Relaxed structures: R-3c RhF3(10-14) on I4/mmm SrO2(001)

2 cells of RhF3(10-14) on 6 of SrO2(001), with [1-210] along [110]; the film is strained by +4.3% and +3.2% in the plane and −2.1% along its normal. The learned potential PET-MAD placed the film on the substrate, for up to three pairs of terminations. DFT then relaxed up to 6 Å on each side of the interface, with the rest of the substrate held and the rest of the film rigid, and the same atoms of each slab alone.

The interface (108 F, 72 O, 36 Rh and 36 Sr atoms), relaxed in r2SCAN+rVV10:
252
Lattice="3.5317 3.5317 0 -10.595 10.595 0 0 0 56" pbc="T T F"
O -0.004 3.525 6.854
O -3.535 7.056 6.854
O -0.004 7.056 6.854
O -7.067 10.588 6.854
O -3.535 10.588 6.854
O -7.067 14.12 6.854
Sr -1.77 5.291 7.652
Sr 1.762 5.291 7.652
Sr -5.301 8.822 7.652
Sr -1.77 8.822 7.652
Sr -8.833 12.354 7.652
Sr -5.301 12.354 7.652
O -0.003 3.525 8.362
O -3.535 7.057 8.362
O -0.003 7.057 8.362
O -7.066 10.588 8.362
O -3.535 10.588 8.362
O -7.066 14.12 8.362
O 1.756 1.771 10.206
O -1.775 5.303 10.206
O 1.756 5.303 10.206
O -5.307 8.835 10.206
O -1.775 8.835 10.206
O -5.307 12.366 10.206
Sr -0.005 3.532 10.957
Sr 3.527 3.532 10.957
Sr -3.536 7.064 10.957
Sr -0.005 7.064 10.957
Sr -7.068 10.595 10.957
Sr -3.536 10.595 10.957
O -1.766 1.766 11.697
O 1.766 1.766 11.697
O -5.297 5.297 11.697
O -1.766 5.298 11.697
O -8.829 8.829 11.697
O -5.298 8.829 11.697
O 0 0 13.519
O -3.532 3.532 13.519
O 0 3.532 13.519
O -7.063 7.063 13.519
O -3.532 7.063 13.519
O -7.063 10.595 13.519
Sr -1.766 1.766 14.268
Sr 1.766 1.766 14.268
Sr -5.297 5.297 14.268
Sr -1.766 5.298 14.268
Sr -8.829 8.829 14.268
Sr -5.298 8.829 14.268
O 0 0 15.017
O -3.532 3.532 15.017
O 0 3.532 15.017
O -7.063 7.063 15.017
O -3.532 7.063 15.017
O -7.063 10.595 15.017
O -1.766 1.766 16.839
O 1.766 1.766 16.839
O -5.297 5.297 16.839
O -1.766 5.298 16.839
O -8.829 8.829 16.839
O -5.298 8.829 16.839
Sr 0 0 17.588
Sr -3.532 3.532 17.588
Sr 0 3.532 17.588
Sr -7.063 7.063 17.588
Sr -3.532 7.063 17.588
Sr -7.063 10.595 17.588
O -1.766 1.766 18.337
O 1.766 1.766 18.337
O -5.297 5.297 18.337
O -1.766 5.298 18.337
O -8.829 8.829 18.337
O -5.298 8.829 18.337
O 0 0 20.16
O -3.532 3.532 20.16
O 0 3.532 20.16
O -7.063 7.063 20.16
O -3.532 7.063 20.16
O -7.063 10.595 20.16
Sr -1.747 1.784 20.742
Sr -1.797 5.316 20.824
Sr -5.321 8.818 20.787
Sr -8.771 12.338 20.853
Sr -5.298 12.358 20.944
Sr -1.795 8.752 21.167
O -3.34 3.361 21.634
O -3.613 7.019 21.641
O -3.583 10.61 21.642
O -0.068 0.14 21.655
O 0.069 3.544 21.665
O -7.092 10.569 21.657
O -5.666 12.261 23.324
O -1.191 8.138 23.444
O -2.349 9.008 23.648
Sr -3.835 6.92 24.088
Sr 0.126 3.917 24.231
O -5.527 8.792 24.223
Sr -3.846 10.67 24.156
Sr 0.086 0.141 24.346
O 1.802 1.863 24.313
O -1.657 2.299 24.414
O -8.728 9.13 24.671
O -1.94 5.396 24.815
Sr -6.932 10.754 24.777
Sr -3.565 3.6 25.434
O -5.639 8.005 25.503
O -0.795 2.231 25.652
O -8.126 12.646 25.655
O -2.237 6.501 25.752
F -4.919 10.445 26.338
F 0.174 4.894 26.435
F -4.648 5.547 26.363
F -10.086 10.836 26.645
F -7.452 9.838 27.04
Rh -5.611 8.882 27.275
Rh -0.634 3.373 27.393
Rh -3.127 6.15 27.439
F -3.796 8.047 27.365
Rh -8.506 11.621 27.363
F -2.455 4.242 27.478
F 1.186 2.716 27.669
F -1.298 1.722 28.208
F -1.432 6.827 28.239
F -6.423 7.244 28.178
F -6.759 12.236 28.166
F -0.236 4.319 29.132
F -5.436 9.705 29.101
F -4.047 5.863 29.209
F -9.121 11.073 29.185
F -8.107 8.671 29.924
Rh -3.772 10.371 29.947
F 2.327 3.185 30
F -2.86 3.312 29.983
Rh 1.457 4.99 29.975
Rh -1.146 7.695 29.992
F -2.975 8.523 29.967
Rh -6.412 12.993 29.964
F -0.401 2.169 30.787
F -1.823 6.01 30.788
F -5.639 7.507 30.784
F -7.1 11.327 30.799
F 0.669 4.699 31.73
F -4.348 4.997 31.731
F -4.628 9.997 31.73
F -9.646 10.294 31.731
F 1.827 2.228 32.544
Rh -0.022 3.032 32.545
F -1.87 3.838 32.537
Rh -2.67 5.681 32.544
F -3.47 7.525 32.544
Rh -5.319 8.33 32.545
F -7.167 9.135 32.537
Rh -7.968 10.979 32.544
F -0.714 1.365 33.359
F -0.993 6.367 33.358
F -6.012 6.662 33.359
F -6.291 11.664 33.358
F 0.312 3.869 34.307
F -3.5 5.337 34.306
F -4.986 9.166 34.307
F -8.798 10.634 34.306
F -2.342 2.865 35.121
Rh 1.99 4.553 35.121
Rh -0.659 7.201 35.121
F -2.507 8.007 35.114
F -7.639 8.163 35.121
Rh -3.308 9.85 35.121
Rh -5.957 12.499 35.121
F -7.805 13.304 35.114
F 0.135 1.707 35.935
F -1.352 5.534 35.935
F -5.163 7.004 35.935
F -6.649 10.831 35.935
F 1.16 4.208 36.883
F -3.857 4.506 36.884
F -4.138 9.506 36.883
F -9.155 9.804 36.884
Rh 0.469 2.541 37.698
F -1.379 3.347 37.69
Rh -2.179 5.19 37.697
F -2.979 7.034 37.697
Rh -4.829 7.839 37.698
F -6.676 8.644 37.69
Rh -7.477 10.488 37.697
F -8.277 12.332 37.697
F -0.224 0.874 38.512
F -0.503 5.876 38.511
F -5.521 6.171 38.512
F -5.8 11.173 38.511
F 0.802 3.378 39.461
F -3.009 4.846 39.459
F -4.495 8.675 39.461
F -8.307 10.143 39.459
F -1.851 2.374 40.274
Rh 2.481 4.062 40.274
Rh -0.169 6.711 40.274
F -2.016 7.516 40.267
F -7.149 7.672 40.274
Rh -2.817 9.359 40.274
Rh -5.466 12.008 40.274
F -7.314 12.814 40.267
F 0.626 1.216 41.088
F -0.861 5.043 41.088
F -4.672 6.513 41.088
F -6.159 10.341 41.088
F 1.651 3.717 42.036
F -3.367 4.015 42.037
F -3.647 9.015 42.036
F -8.664 9.313 42.037
F -0.888 2.856 42.843
F -6.185 8.154 42.843
Rh 0.96 2.051 42.851
Rh -1.689 4.699 42.85
F -2.489 6.543 42.85
Rh -4.338 7.348 42.851
Rh -6.986 9.997 42.85
F -7.786 11.841 42.85
F 0.267 0.383 43.665
F -0.012 5.385 43.664
F -5.03 5.681 43.665
F -5.309 10.682 43.664
F 1.306 2.895 44.608
F -2.531 4.35 44.609
F -3.991 8.193 44.608
F -7.829 9.647 44.609
Rh 2.964 3.589 45.443
Rh 0.305 6.225 45.441
F -1.528 7.042 45.446
Rh -2.333 8.887 45.443
Rh -4.993 11.522 45.441
F -6.826 12.34 45.446
F -1.382 1.891 45.451
F -6.68 7.189 45.451
F -0.372 4.543 46.283
F -4.187 6.037 46.281
F -5.669 9.84 46.283
F -9.484 11.335 46.281
F 2.129 3.253 47.182
F -2.891 3.525 47.18
F -3.168 8.551 47.182
F -8.188 8.822 47.18
Rh 1.433 1.551 48.028
Rh -1.19 4.225 48.026
Rh -3.865 6.849 48.028
Rh -6.488 9.522 48.026
F -0.395 2.386 48.145
F -2.025 6.051 48.13
F -5.692 7.684 48.145
F -7.323 11.348 48.13
F 0.218 4.83 49.098
F -4.474 5.43 49.083
F -5.08 10.128 49.098
F -9.772 10.727 49.083

The strained slab of R-3c RhF3(10-14) alone (108 F and 36 Rh atoms), relaxed in r2SCAN+rVV10:
144
Lattice="3.5317 3.5317 0 -10.595 10.595 0 0 0 35.84" pbc="T T F"
F 0.106 5.03 6.617
F -4.661 5.561 6.618
F -5.191 10.327 6.617
F -9.958 10.858 6.618
F 1.3 2.721 7.553
Rh -0.514 3.567 7.623
F -2.352 4.367 7.554
Rh -3.198 6.181 7.624
F -3.997 8.019 7.553
Rh -5.812 8.865 7.623
F -7.65 9.664 7.554
Rh -8.495 11.479 7.624
F -1.192 1.846 8.446
F -1.476 6.858 8.447
F -6.49 7.144 8.446
F -6.773 12.155 8.447
F -0.171 4.337 9.365
F -3.969 5.838 9.365
F -5.468 9.634 9.365
F -9.267 11.135 9.365
F 2.326 3.195 10.17
F -2.828 3.339 10.174
Rh 1.509 5.027 10.177
Rh -1.129 7.69 10.178
F -2.972 8.493 10.17
F -8.125 8.636 10.174
Rh -3.789 10.325 10.177
Rh -6.426 12.987 10.178
F -0.362 2.184 11.008
F -1.819 6.03 11.008
F -5.66 7.482 11.008
F -7.117 11.327 11.008
F 0.673 4.7 11.951
F -4.344 4.998 11.952
F -4.624 9.998 11.951
F -9.641 10.295 11.952
F 1.832 2.229 12.765
Rh -0.018 3.033 12.765
F -1.865 3.839 12.758
Rh -2.666 5.682 12.765
F -3.466 7.526 12.765
Rh -5.315 8.331 12.765
F -7.163 9.136 12.758
Rh -7.963 10.979 12.765
F -0.71 1.366 13.58
F -0.989 6.368 13.579
F -6.007 6.663 13.58
F -6.287 11.665 13.579
F 0.316 3.87 14.528
F -3.496 5.338 14.527
F -4.982 9.167 14.528
F -8.793 10.635 14.527
F -2.338 2.866 15.342
Rh 1.994 4.554 15.342
Rh -0.655 7.202 15.342
F -2.503 8.008 15.334
F -7.635 8.164 15.342
Rh -3.303 9.851 15.342
Rh -5.952 12.5 15.342
F -7.8 13.305 15.334
F 0.139 1.708 16.155
F -1.348 5.535 16.156
F -5.158 7.005 16.155
F -6.645 10.832 16.156
F 1.164 4.209 17.104
F -3.853 4.507 17.105
F -4.133 9.507 17.104
F -9.151 9.805 17.105
Rh 0.473 2.542 17.919
F -1.374 3.348 17.911
Rh -2.175 5.191 17.918
F -2.975 7.035 17.918
Rh -4.824 7.84 17.919
F -6.672 8.645 17.911
Rh -7.472 10.489 17.918
F -8.273 12.333 17.918
F -0.219 0.875 18.733
F -0.498 5.877 18.732
F -5.517 6.172 18.733
F -5.796 11.174 18.732
F 0.807 3.379 19.681
F -3.005 4.847 19.68
F -4.491 8.676 19.681
F -8.303 10.144 19.68
F -1.847 2.375 20.495
Rh 2.485 4.063 20.495
Rh -0.164 6.711 20.495
F -2.012 7.517 20.487
F -7.144 7.673 20.495
Rh -2.813 9.36 20.495
Rh -5.462 12.009 20.495
F -7.309 12.815 20.487
F 0.63 1.217 21.308
F -0.857 5.044 21.309
F -4.667 6.514 21.308
F -6.154 10.341 21.309
F 1.655 3.718 22.257
F -3.362 4.016 22.258
F -3.643 9.016 22.257
F -8.66 9.314 22.258
Rh 0.964 2.051 23.072
F -0.883 2.857 23.064
Rh -1.684 4.7 23.071
F -2.484 6.544 23.071
Rh -4.333 7.349 23.072
F -6.181 8.155 23.064
Rh -6.982 9.998 23.071
F -7.782 11.842 23.071
F 0.272 0.384 23.886
F -0.007 5.386 23.885
F -5.026 5.681 23.886
F -5.305 10.683 23.885
F 1.311 2.896 24.829
F -2.527 4.351 24.829
F -3.987 8.193 24.829
F -7.824 9.648 24.829
F -1.378 1.892 25.672
Rh 2.969 3.59 25.663
Rh 0.309 6.226 25.662
F -1.524 7.043 25.666
F -6.675 7.189 25.672
Rh -2.329 8.888 25.663
Rh -4.988 11.523 25.662
F -6.822 12.341 25.666
F -0.368 4.543 26.504
F -4.182 6.038 26.502
F -5.665 9.841 26.504
F -9.48 11.336 26.502
F 2.134 3.254 27.403
F -2.886 3.526 27.4
F -3.164 8.552 27.403
F -8.184 8.823 27.4
Rh 1.437 1.552 28.248
Rh -1.186 4.226 28.247
Rh -3.86 6.85 28.248
Rh -6.483 9.523 28.247
F -0.39 2.387 28.365
F -2.021 6.052 28.351
F -5.688 7.684 28.365
F -7.319 11.349 28.351
F 0.222 4.831 29.319
F -4.47 5.431 29.304
F -5.075 10.129 29.319
F -9.768 10.728 29.304

The interface (108 F, 72 O, 36 Rh and 36 Sr atoms), relaxed in r2SCAN+rVV10:
252
Lattice="3.5317 3.5317 0 -10.595 10.595 0 0 0 57.6" pbc="T T F"
O -0.004 3.525 6.985
O -3.535 7.056 6.985
O -0.004 7.056 6.985
O -7.067 10.588 6.985
O -3.535 10.588 6.985
O -7.067 14.12 6.985
Sr -1.77 5.291 7.783
Sr 1.762 5.291 7.783
Sr -5.301 8.822 7.783
Sr -1.77 8.822 7.783
Sr -8.833 12.354 7.783
Sr -5.301 12.354 7.783
O -0.003 3.525 8.493
O -3.535 7.057 8.493
O -0.003 7.057 8.493
O -7.066 10.588 8.493
O -3.535 10.588 8.493
O -7.066 14.12 8.493
O 1.756 1.771 10.336
O -1.775 5.303 10.336
O 1.756 5.303 10.336
O -5.307 8.835 10.336
O -1.775 8.835 10.336
O -5.307 12.366 10.336
Sr -0.005 3.532 11.088
Sr 3.527 3.532 11.088
Sr -3.536 7.064 11.088
Sr -0.005 7.064 11.088
Sr -7.068 10.595 11.088
Sr -3.536 10.595 11.088
O -1.766 1.766 11.828
O 1.766 1.766 11.828
O -5.297 5.297 11.828
O -1.766 5.298 11.828
O -8.829 8.829 11.828
O -5.298 8.829 11.828
O 0 0 13.65
O -3.532 3.532 13.65
O 0 3.532 13.65
O -7.063 7.063 13.65
O -3.532 7.063 13.65
O -7.063 10.595 13.65
Sr -1.766 1.766 14.399
Sr 1.766 1.766 14.399
Sr -5.297 5.297 14.399
Sr -1.766 5.298 14.399
Sr -8.829 8.829 14.399
Sr -5.298 8.829 14.399
O 0 0 15.148
O -3.532 3.532 15.148
O 0 3.532 15.148
O -7.063 7.063 15.148
O -3.532 7.063 15.148
O -7.063 10.595 15.148
O -1.766 1.766 16.97
O 1.766 1.766 16.97
O -5.297 5.297 16.97
O -1.766 5.298 16.97
O -8.829 8.829 16.97
O -5.298 8.829 16.97
Sr 0 0 17.719
Sr -3.532 3.532 17.719
Sr 0 3.532 17.719
Sr -7.063 7.063 17.719
Sr -3.532 7.063 17.719
Sr -7.063 10.595 17.719
O -1.766 1.766 18.468
O 1.766 1.766 18.468
O -5.297 5.297 18.468
O -1.766 5.298 18.468
O -8.829 8.829 18.468
O -5.298 8.829 18.468
O 0 0 20.29
O -3.532 3.532 20.29
O 0 3.532 20.29
O -7.063 7.063 20.29
O -3.532 7.063 20.29
O -7.063 10.595 20.29
Sr 1.731 1.784 20.884
Sr -1.74 5.249 20.862
Sr -8.811 8.829 21.075
Sr -1.789 8.833 21.075
Sr -5.277 8.856 21.063
Sr 1.74 5.26 21.352
O -0.051 3.489 21.767
O -3.464 6.954 21.766
O -7.01 7.112 21.787
O -0.021 7.052 21.793
O -7.104 10.669 21.774
O -7.07 14.11 21.791
O -9.054 9.209 23.544
O -1.546 8.544 23.583
O -4.872 9.202 23.632
O 1.206 4.724 23.793
O -1.33 2.206 24.071
Sr -3.639 7.057 24.18
Sr -6.959 10.504 24.263
Sr -0.013 6.932 24.581
Sr 3.43 3.564 24.67
O -5.476 8.487 24.787
O -8.793 8.871 24.945
O -1.84 8.751 25.015
O -8.747 12.281 25.112
O -1.969 5.318 25.158
Sr -3.68 10.444 25.426
Sr -0.017 3.494 25.488
O 1.123 1.344 26.349
O -2.286 4.606 26.418
F -5.881 10.523 26.498
F 0.173 5.67 26.597
F 2.197 3.771 26.861
F -3.22 9.261 27.38
F -0.294 3.23 27.916
Rh -1.122 5.114 27.949
F -1.992 6.912 27.947
Rh 1.549 2.315 28.015
F -7.253 12.103 28.112
Rh -3.86 7.639 28.223
F -5.739 8.385 28.222
Rh -6.54 10.24 28.292
F -4.53 5.938 28.99
F -4.865 11.146 28.956
F -9.79 11.302 28.972
F 0.457 5.607 29.101
F -2.171 4.633 29.629
F 1.846 3.234 29.819
F -3.514 8.515 29.965
F -7.372 10.026 30.064
Rh -0.072 0.393 30.727
F -0.876 2.236 30.692
Rh -2.718 3.038 30.728
Rh -5.369 5.653 30.749
F -1.044 7.35 30.727
F -6.194 7.499 30.761
Rh -8.035 8.327 30.779
F -6.331 12.674 30.764
F 0.146 4.916 31.589
F -3.701 6.349 31.57
F -5.171 10.165 31.556
F -9.004 11.68 31.57
F 2.628 3.584 32.509
F -2.389 3.882 32.51
F -2.669 8.881 32.509
F -7.687 9.179 32.51
F 0.09 2.722 33.316
Rh -0.711 4.566 33.323
F -1.511 6.41 33.324
Rh -3.36 7.214 33.324
F -5.208 8.02 33.316
Rh -6.008 9.863 33.323
F -6.809 11.707 33.324
Rh -8.658 12.512 33.324
F 0.966 5.251 34.137
F -4.053 5.547 34.138
F -4.332 10.549 34.137
F -9.35 10.844 34.138
F 2.271 2.753 35.087
F -1.541 4.221 35.086
F -3.027 8.051 35.087
F -6.839 9.519 35.086
F -0.383 1.75 35.9
Rh -2.232 2.554 35.9
Rh -4.88 5.203 35.9
F -0.548 6.892 35.893
F -5.68 7.047 35.9
Rh -7.529 7.852 35.9
Rh -10.178 10.501 35.9
F -5.845 12.189 35.893
F 0.607 4.418 36.715
F -3.203 5.889 36.714
F -4.69 9.716 36.715
F -8.501 11.186 36.714
F -1.898 3.391 37.663
F -2.179 8.39 37.662
F -7.196 8.688 37.663
F -7.476 13.688 37.662
F 0.581 2.232 38.469
Rh -0.22 4.075 38.476
F -1.02 5.919 38.477
Rh -2.869 6.723 38.477
F -4.717 7.529 38.469
Rh -5.518 9.372 38.476
F -6.318 11.216 38.477
Rh -8.167 12.021 38.477
F 1.457 4.76 39.29
F -3.562 5.056 39.291
F -3.841 10.058 39.29
F -8.859 10.354 39.291
F -1.05 3.73 40.239
F -2.536 7.56 40.24
F -6.348 9.028 40.239
F -7.833 12.857 40.24
F -0.057 6.401 41.046
F -5.354 11.698 41.046
F 0.108 1.259 41.053
Rh -1.741 2.063 41.053
Rh -4.389 4.712 41.053
F -5.189 6.556 41.053
Rh -7.039 7.361 41.053
Rh -9.687 10.01 41.053
F 1.098 3.928 41.867
F -2.713 5.398 41.867
F -4.199 9.225 41.867
F -8.01 10.695 41.867
F -1.408 2.9 42.816
F -1.688 7.9 42.815
F -6.705 8.198 42.816
F -6.985 13.197 42.815
F 1.071 1.741 43.622
Rh 0.271 3.584 43.629
F -0.53 5.428 43.63
Rh -2.379 6.233 43.63
F -4.226 7.038 43.622
Rh -5.027 8.882 43.629
F -5.827 10.726 43.63
Rh -7.676 11.53 43.63
F 1.947 4.27 44.443
F -3.071 4.565 44.444
F -3.35 9.567 44.443
F -8.368 9.863 44.444
F -0.561 3.235 45.39
F -2.044 7.07 45.391
F -5.859 8.532 45.39
F -7.341 12.367 45.391
F 0.59 0.759 46.236
Rh -1.253 1.575 46.217
Rh -3.893 4.217 46.206
F 0.443 5.91 46.208
F -4.708 6.057 46.236
Rh -6.55 6.873 46.217
Rh -9.191 9.515 46.206
F -4.854 11.208 46.208
F 1.605 3.42 47.047
F -2.241 4.892 47.045
F -3.693 8.717 47.047
F -7.538 10.19 47.045
F -0.925 2.419 47.962
F -1.136 7.418 48.013
F -6.223 7.716 47.962
F -6.434 12.716 48.013
Rh 0.79 3.13 48.793
Rh -1.903 5.811 48.833
Rh -4.508 8.427 48.793
Rh -7.201 11.108 48.833
F -0.08 4.936 48.934
F -3.734 6.59 48.877
F -5.378 10.234 48.934
F -9.031 11.887 48.877
F 2.216 3.78 49.804
F -3.082 9.078 49.804
F -1.538 6.43 50.548
F -6.836 11.727 50.548

The strained slab of R-3c RhF3(10-14) alone (108 F and 36 Rh atoms), relaxed in r2SCAN+rVV10:
144
Lattice="3.5317 3.5317 0 -10.595 10.595 0 0 0 38.4" pbc="T T F"
F -0.522 5.411 7.152
F -5.82 10.709 7.152
F 2.16 3.931 7.959
F -3.137 9.229 7.959
F -2 6.897 8.813
F -7.298 12.194 8.813
Rh 1.491 2.46 8.907
F -0.336 3.253 8.88
Rh -1.146 5.069 8.876
Rh -3.807 7.758 8.907
F -5.633 8.551 8.88
Rh -6.443 10.366 8.876
F 0.448 5.847 9.67
F -4.509 6.032 9.729
F -4.849 11.144 9.67
F -9.806 11.33 9.729
F 1.794 3.221 10.656
F -2.033 4.717 10.682
F -3.503 8.518 10.656
F -7.33 10.014 10.682
Rh -0.061 0.389 11.462
F -0.887 2.227 11.45
Rh -2.723 3.054 11.476
Rh -5.359 5.686 11.462
F -1.024 7.387 11.477
F -6.184 7.524 11.45
Rh -8.02 8.351 11.476
F -6.322 12.684 11.477
F 0.138 4.896 12.287
F -3.698 6.37 12.291
F -5.16 10.193 12.287
F -8.996 11.668 12.291
F 2.639 3.576 13.233
F -2.378 3.874 13.235
F -2.658 8.873 13.233
F -7.675 9.171 13.235
F 0.101 2.714 14.041
Rh -0.7 4.558 14.048
F -1.5 6.402 14.048
Rh -3.349 7.206 14.048
F -5.197 8.012 14.041
Rh -5.997 9.855 14.048
F -6.797 11.699 14.048
Rh -8.646 12.504 14.048
F 0.977 5.243 14.862
F -4.041 5.539 14.863
F -4.32 10.541 14.862
F -9.339 10.836 14.863
F 2.282 2.745 15.811
F -1.53 4.213 15.81
F -3.015 8.043 15.811
F -6.827 9.511 15.81
F -0.371 1.742 16.625
Rh -2.221 2.546 16.625
Rh -4.869 5.195 16.624
F -0.537 6.883 16.617
F -5.669 7.039 16.625
Rh -7.518 7.844 16.625
Rh -10.166 10.493 16.624
F -5.834 12.181 16.617
F 0.619 4.41 17.439
F -3.192 5.881 17.438
F -4.679 9.708 17.439
F -8.49 11.178 17.438
F -1.887 3.383 18.388
F -2.167 8.382 18.387
F -7.184 8.68 18.388
F -7.465 13.68 18.387
F 0.592 2.224 19.194
Rh -0.209 4.067 19.201
F -1.009 5.911 19.201
Rh -2.858 6.715 19.201
F -4.706 7.521 19.194
Rh -5.506 9.364 19.201
F -6.306 11.208 19.201
Rh -8.156 12.013 19.201
F 1.468 4.752 20.015
F -3.55 5.048 20.015
F -3.83 10.05 20.015
F -8.848 10.345 20.015
F -1.039 3.722 20.963
F -2.524 7.552 20.964
F -6.336 9.02 20.963
F -7.822 12.849 20.964
F 0.119 1.251 21.777
Rh -1.73 2.055 21.778
Rh -4.378 4.704 21.777
F -0.046 6.393 21.77
F -5.178 6.548 21.777
Rh -7.027 7.353 21.778
Rh -9.675 10.002 21.777
F -5.343 11.69 21.77
F 1.109 3.92 22.592
F -2.701 5.39 22.591
F -4.188 9.217 22.592
F -7.999 10.687 22.591
F -1.396 2.892 23.541
F -1.676 7.892 23.54
F -6.694 8.19 23.541
F -6.974 13.189 23.54
F 1.083 1.733 24.347
F -4.215 7.03 24.347
Rh 0.282 3.576 24.354
F -0.518 5.42 24.354
Rh -2.367 6.225 24.354
Rh -5.016 8.873 24.354
F -5.816 10.718 24.354
Rh -7.665 11.522 24.354
F 1.959 4.262 25.168
F -3.06 4.557 25.169
F -3.339 9.559 25.168
F -8.357 9.855 25.169
F -0.55 3.227 26.114
F -2.032 7.062 26.116
F -5.848 8.524 26.114
F -7.33 12.359 26.116
Rh -1.241 1.567 26.941
Rh -3.882 4.209 26.931
F 0.455 5.902 26.932
Rh -6.539 6.865 26.941
Rh -9.179 9.507 26.931
F -4.843 11.2 26.932
F 0.601 0.751 26.96
F -4.697 6.049 26.96
F 1.616 3.412 27.771
F -2.229 4.884 27.769
F -3.681 8.709 27.771
F -7.527 10.182 27.769
F -0.914 2.411 28.686
F -1.125 7.41 28.737
F -6.211 7.708 28.686
F -6.423 12.707 28.737
Rh 0.801 3.122 29.517
Rh -4.497 8.419 29.517
Rh -1.892 5.803 29.558
F -3.722 6.582 29.602
Rh -7.189 11.1 29.558
F -9.02 11.879 29.602
F -0.069 4.928 29.658
F -5.367 10.226 29.658
F 2.227 3.772 30.529
F -3.07 9.069 30.529
F -1.527 6.421 31.272
F -6.825 11.719 31.272
